Relaxed surfaces of Se3Cu4S (P3m1)

Miller indices refer to the conventional cell with roughly a = 3.9 Å, c = 11.8 Å. A slab's termination, or an adsorbate's site, needn't be the most stable one. Unless it was free, the lattice is the bulk crystal's, which may come from another functional.

A (0001) slab (4 Cu, 1 S and 3 Se atoms), relaxed in r2SCAN+rVV10 with the first 4 atoms held:
8
Lattice="3.929 0 0 -1.9645 3.4026 0 0 0 22.8619" pbc="T T F"
Cu 1.965 1.134 9.542
Se 0 2.268 10.154
Se 1.965 1.134 12.956
Cu 0 2.268 13.535
Se 1.965 1.134 7.099
Cu 0 2.268 7.73
Cu 1.965 1.134 15.452
S 0 2.268 15.814

A (0001) slab (4 Cu, 1 S and 3 Se atoms), relaxed in r2SCAN+rVV10 with the first 4 atoms held:
8
Lattice="3.929 0 0 -1.9645 3.4026 0 0 0 22.6354" pbc="T T F"
Cu 1.965 1.134 9.613
S 0 2.268 9.906
Se 1.965 1.134 12.481
Cu 0 2.268 13.146
Se 1.965 1.134 7.081
Cu 0 2.268 7.644
Cu 1.965 1.134 14.949
Se 0 2.268 15.566
